Relaxed structures from a DFT study of these cases:
- MoO2Cl2 adsorbed on a full inhibitor layer of 1-hexyne (bound by BuCCH → C6H9* + ½ H2; 5.6 per nm²) on bare TiN(100)
- the reaction MoO2Cl2 → MoO2Cl* + Cl* at a full inhibitor layer of 1-hexyne (bound by BuCCH → C6H9* + ½ H2; 5.6 per nm²) on bare TiN(100)
- MoO2Cl2 adsorbed on a full inhibitor layer of 1-hexyne (bound by BuCCH → C6H9* + ½ H2; 5.6 per nm²), less one molecule per cell, on bare TiN(100)
- the reaction MoO2Cl2 → MoO2Cl2* (between the inhibitors) at a full inhibitor layer of 1-hexyne (bound by BuCCH → C6H9* + ½ H2; 5.6 per nm²), less one molecule per cell, on bare TiN(100)

They can include metastable forms and reference structures, such as a clean host or a free molecule. Learned potentials proposed many of the starting structures, and made any amorphous part.

A slab (C60Cl2H90MoN80O2Ti80), relaxed in r2SCAN+rVV10 with the first 80 atoms held:
315
Lattice="13.3585 0 0 0 13.3585 0 0 0 32.5" pbc="T T F"
N 0 0 6
N 6.679 0 6
Ti 4.676 0.668 6
Ti 11.355 0.668 6
N 2.672 1.336 6
N 9.351 1.336 6
Ti 0.668 2.004 6
Ti 7.347 2.004 6
N 5.343 2.672 6
N 12.023 2.672 6
Ti 3.34 3.34 6
Ti 10.019 3.34 6
N 1.336 4.008 6
N 8.015 4.008 6
Ti 6.011 4.676 6
Ti 12.691 4.676 6
N 4.008 5.343 6
N 10.687 5.343 6
Ti 2.004 6.011 6
Ti 8.683 6.011 6
N 0 6.679 6
N 6.679 6.679 6
Ti 4.676 7.347 6
Ti 11.355 7.347 6
N 2.672 8.015 6
N 9.351 8.015 6
Ti 0.668 8.683 6
Ti 7.347 8.683 6
N 5.343 9.351 6
N 12.023 9.351 6
Ti 3.34 10.019 6
Ti 10.019 10.019 6
N 1.336 10.687 6
N 8.015 10.687 6
Ti 6.011 11.355 6
Ti 12.691 11.355 6
N 4.008 12.023 6
N 10.687 12.023 6
Ti 2.004 12.691 6
Ti 8.683 12.691 6
Ti 0 0 8.112
Ti 6.679 0 8.112
N 4.676 0.668 8.112
N 11.355 0.668 8.112
Ti 2.672 1.336 8.112
Ti 9.351 1.336 8.112
N 0.668 2.004 8.112
N 7.347 2.004 8.112
Ti 5.343 2.672 8.112
Ti 12.023 2.672 8.112
N 3.34 3.34 8.112
N 10.019 3.34 8.112
Ti 1.336 4.008 8.112
Ti 8.015 4.008 8.112
N 6.011 4.676 8.112
N 12.691 4.676 8.112
Ti 4.008 5.343 8.112
Ti 10.687 5.343 8.112
N 2.004 6.011 8.112
N 8.683 6.011 8.112
Ti 0 6.679 8.112
Ti 6.679 6.679 8.112
N 4.676 7.347 8.112
N 11.355 7.347 8.112
Ti 2.672 8.015 8.112
Ti 9.351 8.015 8.112
N 0.668 8.683 8.112
N 7.347 8.683 8.112
Ti 5.343 9.351 8.112
Ti 12.023 9.351 8.112
N 3.34 10.019 8.112
N 10.019 10.019 8.112
Ti 1.336 10.687 8.112
Ti 8.015 10.687 8.112
N 6.011 11.355 8.112
N 12.691 11.355 8.112
Ti 4.008 12.023 8.112
Ti 10.687 12.023 8.112
N 2.004 12.691 8.112
N 8.683 12.691 8.112
Ti 4.678 0.673 10.225
N 2.673 1.342 10.239
Ti 0.663 1.982 10.235
Ti 7.367 2.005 10.242
N 5.347 2.674 10.247
Ti 3.335 3.347 10.226
N 8.014 4.006 10.248
Ti 6.01 4.672 10.227
Ti 12.687 4.673 10.241
N 4.006 5.344 10.238
Ti 2.004 6.017 10.228
Ti 8.682 6.003 10.228
N 0.001 6.678 10.239
Ti 4.67 7.344 10.224
Ti 11.358 7.339 10.218
N 2.672 8.019 10.244
N 9.35 8.009 10.239
Ti 0.671 8.678 10.22
Ti 7.35 8.703 10.225
N 5.344 9.35 10.243
Ti 3.344 10.024 10.221
Ti 9.985 10.022 10.229
N 1.341 10.689 10.24
Ti 6.041 11.346 10.229
Ti 12.709 11.385 10.223
N 10.685 12.023 10.243
Ti 1.983 12.708 10.22
Ti 8.669 12.688 10.242
N 6.676 0.003 10.251
N 13.356 0.006 10.27
Ti 11.366 0.678 10.259
N 9.358 1.33 10.269
N 12.022 2.673 10.269
Ti 10.012 3.331 10.253
N 1.331 4.005 10.254
N 10.686 5.339 10.252
N 6.679 6.685 10.251
N 12.018 9.362 10.25
N 8.013 10.69 10.267
N 4.01 12.027 10.256
Ti 12.031 9.339 12.232
N 4.661 0.683 12.274
N 0.685 2.019 12.312
N 7.336 2.013 12.331
Ti 5.349 2.687 12.254
N 3.338 3.349 12.298
Ti 1.34 4.029 12.255
N 6 4.689 12.311
N 12.693 4.684 12.337
Ti 10.686 5.348 12.265
N 2.007 6.019 12.31
N 8.669 6.001 12.287
Ti 6.668 6.679 12.25
N 4.661 7.327 12.285
N 11.376 7.353 12.288
Ti 2.666 8.02 12.253
N 0.662 8.687 12.297
N 7.351 8.67 12.293
N 3.365 10.021 12.273
N 10.008 9.97 12.265
N 5.995 11.344 12.319
N 12.718 11.336 12.283
Ti 4.006 12.027 12.252
N 2.017 12.694 12.304
N 8.663 12.681 12.296
N 11.364 0.663 12.373
Ti 9.317 1.36 12.365
N 10.013 3.355 12.354
Ti 10.668 12.028 12.403
Ti 6.642 0.018 12.518
Ti 2.696 1.37 12.512
Ti 12.04 2.687 12.486
Ti 8.006 4.043 12.543
Ti 4.004 5.36 12.518
Ti -0.001 6.7 12.503
Ti 9.358 8.015 12.48
Ti 5.317 9.352 12.493
Ti 1.345 10.688 12.47
Ti 8.002 10.667 12.524
Ti 0.051 13.351 12.547
C 10.841 11.641 14.376
O 13.302 13.349 14.392
C 6.283 0.036 14.52
C 2.771 1.308 14.539
C 9.541 7.636 14.48
C 5.29 8.968 14.501
C 1.662 10.456 14.479
C 12.118 2.675 14.621
C 7.843 4.063 14.585
C 3.949 5.207 14.561
C 0.094 6.677 14.552
Cl 9.38 1.036 14.805
Cl 8.096 10.584 14.763
Mo 11.616 0.094 15.158
C 11.548 11.351 15.409
C 5.582 8.336 15.512
C 2.027 9.862 15.49
C 2.676 0.774 15.64
C 9.729 7.092 15.563
C 7.681 3.646 15.73
C 3.893 4.691 15.675
C 0.241 6.277 15.703
H 12.823 9.742 15.7
C 6.116 12.955 15.654
C 12.058 2.783 15.847
H 11.201 9.54 16.335
C 12.03 10.255 16.261
H 6.592 6.755 16.395
H 3.002 8.256 16.358
H 10.495 5.521 16.674
C 5.95 7.595 16.697
C 2.342 9.079 16.661
H 6.323 11.234 16.738
H 2.986 12.407 16.712
O 11.409 0.244 16.848
H 4.311 2.993 16.758
H 0.781 4.627 16.798
C 9.915 6.439 16.837
C 2.544 0.039 16.877
H 7.989 1.976 16.874
C 3.851 3.974 16.933
C 6.11 12.292 16.938
C 7.559 2.975 17.008
C 0.337 5.613 16.985
H 1.41 8.613 16.996
H 5.047 7.135 17.116
H 1.478 13.21 17.068
H 6.499 2.809 17.239
H 2.807 3.752 17.19
H 8.937 6.107 17.202
C 11.835 2.877 17.28
H 12.678 5.42 17.339
H 7.592 8.82 17.366
H 5.115 12.325 17.393
H 8.104 12.967 17.416
H 10.927 2.307 17.503
H 11.614 3.915 17.545
H 11.585 7.603 17.548
H 3.923 10.282 17.486
H 13.272 11.46 17.532
C 12.548 10.644 17.642
H 4.211 0.999 17.847
H 13.237 1.347 17.845
H 5.559 4.936 17.827
H 2.108 6.543 17.795
C 6.654 8.428 17.775
C 2.973 9.852 17.821
H 9.264 3.93 17.911
C 10.592 7.306 17.903
C 7.144 12.841 17.93
H 10.018 8.232 18.021
H 6.033 9.297 18.02
C 3.189 0.7 18.102
H 0.496 2.978 18.051
C 4.541 4.661 18.117
C 1.093 6.301 18.12
H 13.103 9.795 18.062
H 2.318 10.685 18.091
C 12.965 2.353 18.172
C 8.248 3.653 18.198
H 10.841 11.832 18.162
H 6.829 0.476 18.267
H 2.648 1.619 18.347
H 7.73 4.586 18.446
H 4.024 5.598 18.351
H 0.601 7.251 18.356
C 11.458 11.056 18.622
H 3.806 8.102 18.745
H 7.509 6.733 18.776
H 10.802 10.198 18.814
H 7.708 10.958 18.765
C 6.911 7.614 19.036
C 3.189 8.961 19.036
H 3.763 12.221 19.04
H 5.094 2.842 19.107
H 1.672 4.501 19.122
H 11.249 5.652 19.11
C 7.319 11.915 19.124
H 8.855 1.837 19.157
C 10.704 6.596 19.244
H 2.224 8.548 19.342
C 3.221 13.131 19.308
C 8.306 2.748 19.42
C 4.581 3.777 19.355
C 1.132 5.422 19.363
H 5.958 7.226 19.414
H 2.2 12.806 19.548
C 12.54 2.319 19.632
H 3.561 3.487 19.634
H 0.111 5.113 19.617
H 9.705 6.312 19.592
H 6.337 11.703 19.567
H 11.702 1.62 19.738
H 7.294 2.422 19.689
H 12.646 12.464 19.749
H 8.557 8.816 19.782
H 9.217 12.742 19.757
H 12.153 3.303 19.922
H 4.787 10.111 19.949
C 12.047 11.566 19.929
H 12.39 7.755 19.965
C 7.612 8.398 20.137
C 3.826 9.667 20.222
C 8.248 12.478 20.19
H 4.906 0.687 20.316
H 0.72 0.947 20.301
H 6.283 4.747 20.279
C 11.398 7.441 20.303
H 9.981 3.733 20.376
H 2.793 6.407 20.354
H 12.703 10.817 20.385
C 3.874 0.396 20.533
H 1.132 2.647 20.519
C 5.269 4.437 20.54
H 10.827 8.348 20.518
H 6.995 9.232 20.481
H 7.83 0.022 20.642
C 0.313 1.924 20.57
C 8.965 3.415 20.619
C 1.775 6.081 20.575
H 3.185 10.469 20.595
H 11.276 11.821 20.658
H 3.339 1.292 20.859
H 8.411 4.303 20.934
H 4.729 5.328 20.867
H 1.21 6.96 20.894
H 7.83 7.766 21.001
H 4.006 8.972 21.047
H 8.425 11.754 20.988
H 11.522 6.894 21.24
H 5.337 3.757 21.392
H 1.82 5.39 21.419
H 3.897 13.055 21.37
H 9.023 2.737 21.473
H 13.337 1.871 21.607

A slab (C54Cl2H81MoN80O2Ti80), relaxed in r2SCAN+rVV10 with the first 80 atoms held:
300
Lattice="13.3585 0 0 0 13.3585 0 0 0 30" pbc="T T F"
N 0 0 6
N 6.679 0 6
Ti 4.676 0.668 6
Ti 11.355 0.668 6
N 2.672 1.336 6
N 9.351 1.336 6
Ti 0.668 2.004 6
Ti 7.347 2.004 6
N 5.343 2.672 6
N 12.023 2.672 6
Ti 3.34 3.34 6
Ti 10.019 3.34 6
N 1.336 4.008 6
N 8.015 4.008 6
Ti 6.011 4.676 6
Ti 12.691 4.676 6
N 4.008 5.343 6
N 10.687 5.343 6
Ti 2.004 6.011 6
Ti 8.683 6.011 6
N 0 6.679 6
N 6.679 6.679 6
Ti 4.676 7.347 6
Ti 11.355 7.347 6
N 2.672 8.015 6
N 9.351 8.015 6
Ti 0.668 8.683 6
Ti 7.347 8.683 6
N 5.343 9.351 6
N 12.023 9.351 6
Ti 3.34 10.019 6
Ti 10.019 10.019 6
N 1.336 10.687 6
N 8.015 10.687 6
Ti 6.011 11.355 6
Ti 12.691 11.355 6
N 4.008 12.023 6
N 10.687 12.023 6
Ti 2.004 12.691 6
Ti 8.683 12.691 6
Ti 0 0 8.112
Ti 6.679 0 8.112
N 4.676 0.668 8.112
N 11.355 0.668 8.112
Ti 2.672 1.336 8.112
Ti 9.351 1.336 8.112
N 0.668 2.004 8.112
N 7.347 2.004 8.112
Ti 5.343 2.672 8.112
Ti 12.023 2.672 8.112
N 3.34 3.34 8.112
N 10.019 3.34 8.112
Ti 1.336 4.008 8.112
Ti 8.015 4.008 8.112
N 6.011 4.676 8.112
N 12.691 4.676 8.112
Ti 4.008 5.343 8.112
Ti 10.687 5.343 8.112
N 2.004 6.011 8.112
N 8.683 6.011 8.112
Ti 0 6.679 8.112
Ti 6.679 6.679 8.112
N 4.676 7.347 8.112
N 11.355 7.347 8.112
Ti 2.672 8.015 8.112
Ti 9.351 8.015 8.112
N 0.668 8.683 8.112
N 7.347 8.683 8.112
Ti 5.343 9.351 8.112
Ti 12.023 9.351 8.112
N 3.34 10.019 8.112
N 10.019 10.019 8.112
Ti 1.336 10.687 8.112
Ti 8.015 10.687 8.112
N 6.011 11.355 8.112
N 12.691 11.355 8.112
Ti 4.008 12.023 8.112
Ti 10.687 12.023 8.112
N 2.004 12.691 8.112
N 8.683 12.691 8.112
N 6.681 0.002 10.249
N 13.357 0.002 10.245
Ti 4.683 0.668 10.234
Ti 11.353 0.675 10.231
N 2.673 1.342 10.249
Ti 0.66 2.009 10.23
Ti 7.344 2.007 10.233
N 12.021 2.675 10.248
Ti 3.337 3.334 10.234
Ti 10.019 3.342 10.232
N 8.015 4.009 10.25
Ti 6.014 4.68 10.235
Ti 12.69 4.682 10.235
N 4.008 5.34 10.25
Ti 2.012 6.013 10.235
Ti 8.681 6.011 10.233
Ti 4.671 7.342 10.234
Ti 11.351 7.352 10.232
N 9.349 8.015 10.245
Ti 0.657 8.649 10.229
Ti 7.342 8.687 10.231
N 12.023 9.353 10.245
Ti 3.372 10.008 10.231
Ti 10.016 10.014 10.228
N 1.337 10.685 10.25
Ti 6.008 11.363 10.232
Ti 12.659 11.367 10.221
N 4.006 12.024 10.249
N 10.68 12.025 10.248
Ti 2.014 12.722 10.222
Ti 8.687 12.694 10.233
N 9.348 1.341 10.251
N 5.343 2.676 10.252
N 1.335 4.01 10.253
N 10.685 5.346 10.252
N -0.001 6.674 10.252
N 6.679 6.682 10.254
N 2.672 8.017 10.251
N 5.348 9.35 10.253
N 8.013 10.691 10.25
Ti 13.353 0.003 12.248
Ti 1.335 10.683 12.229
N 4.687 0.672 12.314
N 11.343 0.659 12.305
Ti 9.349 1.343 12.256
N 0.678 2.007 12.311
N 7.338 1.998 12.316
Ti 5.34 2.679 12.258
N 3.328 3.326 12.314
N 10.032 3.344 12.317
Ti 1.335 4.011 12.259
N 6.024 4.681 12.317
N 12.678 4.66 12.31
Ti 10.685 5.348 12.258
N 2.016 6.013 12.318
N 8.675 6.007 12.315
Ti 6.678 6.689 12.262
N 4.664 7.333 12.311
N 11.364 7.353 12.307
Ti 2.675 8.016 12.261
N 7.369 8.688 12.298
Ti 12.018 9.363 12.251
N 10.009 10.017 12.311
Ti 8.014 10.694 12.255
N 6.003 11.348 12.312
N 12.709 11.356 12.306
Ti 4.005 12.031 12.254
N 1.988 12.67 12.305
N 8.694 12.696 12.316
N 0.666 8.691 12.356
N 3.336 10.027 12.369
Ti 6.676 0.016 12.524
Ti 2.66 1.339 12.498
Ti 12.02 2.686 12.521
Ti 8.011 4.024 12.524
Ti 4.005 5.353 12.523
Ti 13.351 6.697 12.507
Ti 9.346 8.034 12.511
Ti 5.344 9.368 12.51
Ti 10.676 12.033 12.502
C 2.711 0.963 14.533
C 0.027 6.397 14.54
C 9.443 7.834 14.541
C 5.573 9.039 14.524
C 10.872 11.801 14.543
C 12.126 2.401 14.553
C 8.111 3.793 14.559
C 4.087 5.052 14.55
C 6.781 13.13 14.556
H 13.154 9.221 14.933
H 2.047 7.999 15.058
H 0.631 10.782 15.063
H 2.868 9.586 15.165
C 2.847 0.247 15.522
C 5.805 8.358 15.521
C 11.454 11.252 15.475
C 7.06 12.458 15.548
C 12.331 1.735 15.566
C 8.326 3.169 15.596
C 4.251 4.36 15.553
C 0.215 5.776 15.583
C 9.662 7.231 15.589
C 0.161 9.971 15.647
C 2.381 8.792 15.74
H 7.749 10.638 16.23
H 3.392 11.757 16.316
H 9.042 1.427 16.444
H 4.891 2.561 16.362
H 6.574 6.628 16.373
H 3.147 8.355 16.382
C 12.317 10.556 16.407
H 13.04 13.325 16.367
H 0.838 4.013 16.462
H 10.38 5.523 16.508
C 1.205 9.326 16.54
C 12.56 0.888 16.719
C 4.444 3.504 16.705
C 6.02 7.523 16.684
C 7.434 11.601 16.654
C 3.043 12.739 16.668
C 8.578 2.365 16.774
C 0.441 4.988 16.775
C 9.919 6.477 16.795
H 11.778 9.747 16.911
H 9.385 12.471 16.898
H 5.045 7.157 17.037
H 11.59 0.573 17.128
H 3.461 3.229 17.113
H 0.734 8.514 17.104
H 5.011 0.083 17.18
H 7.617 2.074 17.221
H 12.831 4.768 17.246
H 12.672 11.227 17.2
H 2.083 12.558 17.17
H 8.961 6.214 17.264
H 1.554 10.056 17.279
H 6.551 11.377 17.266
H 1.066 1.684 17.439
H 10.436 3.262 17.393
H 6.305 4.328 17.407
H 2.364 5.776 17.36
H 11.788 7.382 17.353
H 7.753 8.511 17.495
C 8.558 12.153 17.54
C 4.055 13.275 17.688
C 0.059 1.499 17.833
C 9.463 3.024 17.839
C 5.311 4.111 17.814
C 1.381 5.61 17.817
C 10.811 7.194 17.813
C 6.758 8.21 17.838
H 10.378 8.173 18.049
H 9.396 10.232 17.952
H 3.717 0.891 18.054
H 13.01 2.473 18.118
H 9.017 3.976 18.147
H 4.885 5.07 18.124
H 1.004 6.594 18.113
H 6.228 9.13 18.11
H 8.202 13.038 18.076
C 9.052 11.102 18.524
H 4.505 11.325 18.458
H 10.116 1.185 18.736
H 5.831 2.22 18.694
H 1.889 3.736 18.737
H 0.42 12.936 18.747
H 7.38 6.379 18.782
H 11.024 11.951 18.825
C 4.226 12.31 18.849
H 11.396 5.407 18.854
C 5.421 3.184 19.017
C 1.502 4.715 19.044
C 0.12 0.588 19.052
C 9.65 2.124 19.053
C 10.98 6.392 19.095
C 6.87 7.31 19.06
H 8.214 10.751 19.137
H 3.253 12.175 19.341
H 4.415 2.97 19.398
H 0.498 4.526 19.444
H 5.865 7.014 19.382
C 10.176 11.602 19.419
H 6.232 12.914 19.403
H 12.471 0.483 19.47
H 8.666 1.849 19.453
H 9.993 6.201 19.533
Cl 3.419 8.785 19.481
H 2.088 1.186 19.748
H 12.863 7.283 19.687
O 0.655 10.502 19.725
H 11.479 3.035 19.784
H 7.285 3.989 19.782
H 3.382 5.521 19.767
H 8.609 8.28 19.925
C 5.253 12.773 19.871
H 9.845 12.435 20.045
C 1.068 1.093 20.131
C 6.277 3.758 20.137
C 2.38 5.297 20.141
C 11.87 7.098 20.104
H 10.546 10.815 20.08
C 10.484 2.767 20.151
C 7.6 7.975 20.218
H 4.959 0.367 20.32
H 11.455 8.068 20.389
H 0.763 2.078 20.495
H 10.013 3.682 20.519
H 5.846 4.684 20.527
H 1.958 6.224 20.533
H 7.068 8.87 20.55
Mo 1.774 9.733 20.736
H 5.367 12.046 20.677
H 1.095 0.413 20.984
H 10.615 2.094 21
H 6.37 3.057 20.969
H 2.483 4.601 20.977
H 12.003 6.513 21.016
H 7.69 7.303 21.074
O 1.004 8.527 21.626
Cl 2.712 11.232 22.157

A slab (C54Cl2H81MoN80O2Ti80), relaxed in r2SCAN+rVV10 with the first 80 atoms held:
300
Lattice="13.3585 0 0 0 13.3585 0 0 0 30" pbc="T T F"
N 0 0 6
N 6.679 0 6
Ti 4.676 0.668 6
Ti 11.355 0.668 6
N 2.672 1.336 6
N 9.351 1.336 6
Ti 0.668 2.004 6
Ti 7.347 2.004 6
N 5.343 2.672 6
N 12.023 2.672 6
Ti 3.34 3.34 6
Ti 10.019 3.34 6
N 1.336 4.008 6
N 8.015 4.008 6
Ti 6.011 4.676 6
Ti 12.691 4.676 6
N 4.008 5.343 6
N 10.687 5.343 6
Ti 2.004 6.011 6
Ti 8.683 6.011 6
N 0 6.679 6
N 6.679 6.679 6
Ti 4.676 7.347 6
Ti 11.355 7.347 6
N 2.672 8.015 6
N 9.351 8.015 6
Ti 0.668 8.683 6
Ti 7.347 8.683 6
N 5.343 9.351 6
N 12.023 9.351 6
Ti 3.34 10.019 6
Ti 10.019 10.019 6
N 1.336 10.687 6
N 8.015 10.687 6
Ti 6.011 11.355 6
Ti 12.691 11.355 6
N 4.008 12.023 6
N 10.687 12.023 6
Ti 2.004 12.691 6
Ti 8.683 12.691 6
Ti 0 0 8.112
Ti 6.679 0 8.112
N 4.676 0.668 8.112
N 11.355 0.668 8.112
Ti 2.672 1.336 8.112
Ti 9.351 1.336 8.112
N 0.668 2.004 8.112
N 7.347 2.004 8.112
Ti 5.343 2.672 8.112
Ti 12.023 2.672 8.112
N 3.34 3.34 8.112
N 10.019 3.34 8.112
Ti 1.336 4.008 8.112
Ti 8.015 4.008 8.112
N 6.011 4.676 8.112
N 12.691 4.676 8.112
Ti 4.008 5.343 8.112
Ti 10.687 5.343 8.112
N 2.004 6.011 8.112
N 8.683 6.011 8.112
Ti 0 6.679 8.112
Ti 6.679 6.679 8.112
N 4.676 7.347 8.112
N 11.355 7.347 8.112
Ti 2.672 8.015 8.112
Ti 9.351 8.015 8.112
N 0.668 8.683 8.112
N 7.347 8.683 8.112
Ti 5.343 9.351 8.112
Ti 12.023 9.351 8.112
N 3.34 10.019 8.112
N 10.019 10.019 8.112
Ti 1.336 10.687 8.112
Ti 8.015 10.687 8.112
N 6.011 11.355 8.112
N 12.691 11.355 8.112
Ti 4.008 12.023 8.112
Ti 10.687 12.023 8.112
N 2.004 12.691 8.112
N 8.683 12.691 8.112
N 13.357 0.003 10.247
Ti 4.68 0.668 10.236
Ti 11.355 0.676 10.231
N 2.672 1.341 10.249
Ti 0.662 2.008 10.233
Ti 7.342 2.007 10.233
N 12.022 2.676 10.248
Ti 3.336 3.332 10.236
Ti 10.02 3.344 10.233
N 8.015 4.008 10.249
Ti 6.013 4.678 10.234
Ti 12.689 4.682 10.237
N 4.008 5.339 10.248
Ti 2.012 6.012 10.232
Ti 8.681 6.011 10.234
N 0.001 6.674 10.249
Ti 4.672 7.341 10.232
Ti 11.353 7.352 10.231
N 2.671 8.016 10.248
N 9.349 8.015 10.247
Ti 0.657 8.651 10.228
Ti 7.342 8.687 10.234
N 12.022 9.354 10.245
Ti 3.372 10.008 10.229
Ti 10.015 10.014 10.229
Ti 6.008 11.361 10.231
Ti 12.66 11.368 10.222
N 4.005 12.024 10.248
N 10.681 12.025 10.245
Ti 2.013 12.724 10.226
Ti 8.688 12.694 10.229
N 6.68 0.001 10.251
N 9.349 1.341 10.25
N 5.342 2.675 10.253
N 1.335 4.01 10.253
N 10.685 5.347 10.252
N 6.679 6.681 10.253
N 5.348 9.349 10.251
N 1.337 10.687 10.251
N 8.013 10.69 10.252
Ti 12.018 9.364 12.25
Ti 1.336 10.683 12.23
Ti 13.351 0.003 12.251
N 4.686 0.669 12.334
N 11.344 0.662 12.306
Ti 9.35 1.343 12.255
N 0.672 2.009 12.315
N 7.337 1.993 12.315
Ti 5.338 2.677 12.26
N 3.328 3.328 12.312
N 10.03 3.346 12.315
Ti 1.334 4.013 12.258
N 6.025 4.679 12.312
N 12.68 4.664 12.319
Ti 10.685 5.35 12.258
N 2.021 6.012 12.312
N 8.674 6.005 12.317
Ti 6.68 6.688 12.261
N 4.664 7.333 12.311
N 11.371 7.353 12.3
Ti 2.674 8.012 12.252
N 7.37 8.686 12.306
N 10.009 10.016 12.315
Ti 8.008 10.693 12.259
N 5.997 11.343 12.304
N 12.706 11.356 12.314
Ti 4.007 12.028 12.252
N 1.992 12.675 12.325
N 8.699 12.696 12.295
N 0.667 8.696 12.357
N 3.334 10.024 12.369
Ti 6.68 0.015 12.516
Ti 2.659 1.335 12.513
Ti 12.019 2.687 12.527
Ti 8.011 4.023 12.522
Ti 4.006 5.353 12.52
Ti 13.354 6.706 12.507
Ti 9.349 8.034 12.508
Ti 5.329 9.361 12.512
Ti 10.671 12.035 12.5
C 4.125 5.049 14.547
C 0.1 6.466 14.539
C 9.532 7.782 14.534
C 5.558 9.054 14.53
C 10.807 11.85 14.543
C 6.897 13.024 14.526
C 2.665 1.1 14.565
C 12.08 2.417 14.563
C 8.096 3.76 14.555
H 13.245 9.427 15.077
H 0.585 11.046 15.265
H 2.202 8.353 15.384
C 7.254 12.281 15.439
C 4.349 4.35 15.533
C 0.392 5.824 15.545
C 6 8.488 15.527
H 2.884 9.99 15.496
C 11.363 11.331 15.509
C 12.242 1.78 15.602
C 8.294 3.101 15.574
C 9.817 7.152 15.55
C 2.743 0.642 15.702
C 0.142 10.2 15.815
H 8.293 10.585 16.023
C 2.427 9.177 16.071
H 5.187 2.617 16.308
H 1.332 4.154 16.32
H 9.13 1.405 16.416
H 10.658 5.466 16.415
H 4.465 12.086 16.357
H 13.103 0.134 16.511
H 6.685 6.763 16.461
C 12.205 10.686 16.492
C 7.658 11.358 16.478
C 8.533 2.269 16.735
C 4.599 3.476 16.66
C 0.732 5 16.683
C 10.123 6.372 16.73
C 6.602 7.838 16.672
C 12.454 0.976 16.789
H 7.635 8.202 16.756
H 3.186 8.818 16.767
C 1.166 9.638 16.784
H 6.768 10.835 16.849
C 2.905 0.059 17.02
H 3.642 3.056 16.998
H 11.69 9.835 16.952
H 11.501 0.524 17.095
H 7.577 1.85 17.078
H 13.17 4.555 17.082
H 5.056 0.164 17.155
H 9.182 6.024 17.178
H 9.314 12.489 17.248
H 2.119 12.667 17.187
C 4.28 12.751 17.206
H 11.9 7.425 17.336
H 0.721 8.805 17.34
H 12.447 11.371 17.314
H 2.439 6.096 17.418
H 6.311 4.462 17.51
H 1.414 10.402 17.53
H 10.216 3.33 17.557
C 8.421 11.993 17.644
H 0.696 2.117 17.659
H 2.754 0.826 17.791
C 5.319 4.136 17.84
C 1.491 5.711 17.809
C 10.95 7.114 17.785
C 9.238 2.974 17.899
C 13.084 1.717 17.971
H 4.909 7.548 17.989
C 5.886 8.045 18.011
H 4.774 5.038 18.14
H 0.916 6.579 18.149
H 10.423 8.029 18.08
H 7.804 12.768 18.113
H 12.464 2.583 18.228
H 8.667 3.865 18.185
H 5.686 9.112 18.16
H 9.382 10.152 18.165
H 3.658 11.146 18.491
H 5.371 11.492 18.546
C 4.384 11.967 18.509
H 2.311 3.901 18.612
H 5.972 2.281 18.702
H 11.763 5.358 18.719
C 8.825 10.948 18.674
H 9.974 1.171 18.805
H 0.468 13.291 18.922
C 5.439 3.185 19.023
C 1.735 4.761 18.973
C 11.204 6.254 19.014
H 6.891 6.438 19.022
C 9.405 2.058 19.104
H 7.715 7.981 19.127
H 7.923 10.477 19.084
C 13.253 0.827 19.195
C 6.724 7.512 19.166
H 4.436 2.852 19.319
H 0.774 4.353 19.307
H 8.42 1.689 19.415
H 10.245 5.895 19.407
H 10.598 11.95 19.41
H 12.271 0.462 19.518
H 12.917 7.37 19.734
O 12.956 10.44 19.697
H 4.906 0.268 19.804
H 3.39 5.861 19.841
C 9.67 11.525 19.801
C 4.188 12.802 19.768
H 3.184 13.227 19.827
H 11.071 3.127 19.991
H 7.159 4.118 19.96
H 1.577 1.891 20.055
C 11.956 7.002 20.105
Cl 2.503 9.008 20.065
C 6.146 3.802 20.221
C 2.449 5.4 20.153
C 0.583 1.542 20.349
C 10.091 2.739 20.279
H 9.132 12.317 20.329
H 11.388 7.869 20.449
C 6.092 7.763 20.526
H 9.945 10.761 20.529
H 9.5 3.583 20.644
H 5.609 4.682 20.582
H 1.839 6.184 20.606
H 5.109 7.292 20.6
H 0.01 2.418 20.666
H 5.951 8.834 20.698
H 4.325 12.196 20.666
H 2.677 4.663 20.927
Mo 0.789 10.255 20.884
H 6.222 3.094 21.049
H 12.156 6.367 20.971
H 10.237 2.05 21.112
H 0.703 0.883 21.208
H 6.712 7.372 21.335
O 1.372 11.771 21.341
Cl 13.303 9.182 22.694
